Relaxed crystal structures

Ti2Nb (P-3m1), relaxed in r2SCAN:
{"group": "P-3m1", "cell": {"a": 4.718, "c": 2.736}, "sites": [["Nb", "1a", 0, 0, 0], ["Ti", "2d", "1/3", "2/3", 0.3225]]}

NbB2 (R-3m), relaxed in r2SCAN:
{"group": "R-3m", "cell": {"a": 3.057, "c": 21.964}, "sites": [["Nb", "6c", 0, 0, 0.0763], ["B", "6c", 0, 0, 0.334], ["B", "6c", 0, 0, 0.1795]]}

NbB2 (R-3m), relaxed in r2SCAN:
{"group": "R-3m", "cell": {"a": 3.081, "c": 31.747}, "sites": [["Nb", "3a", 0, 0, 0], ["Nb", "6c", 0, 0, 0.1041], ["B", "6c", 0, 0, 0.3862], ["B", "6c", 0, 0, 0.2804], ["B", "6c", 0, 0, 0.1756]]}

NbB2 (I41/amd), relaxed in r2SCAN:
{"group": "I4_1/amd", "origin": 1, "cell": {"a": 3.203, "c": 10.779}, "sites": [["Nb", "4a", 0, 0, 0], ["B", "8e", 0, 0, 0.4169]]}

TiB2 (I41/amd), relaxed in r2SCAN:
{"group": "I4_1/amd", "origin": 1, "cell": {"a": 3.106, "c": 10.518}, "sites": [["Ti", "4a", 0, 0, 0], ["B", "8e", 0, 0, 0.417]]}

NbB2 (I41/amd), relaxed in PBEsol:
{"group": "I4_1/amd", "origin": 1, "cell": {"a": 3.184, "c": 10.752}, "sites": [["Nb", "4a", 0, 0, 0], ["B", "8e", 0, 0, 0.4168]]}
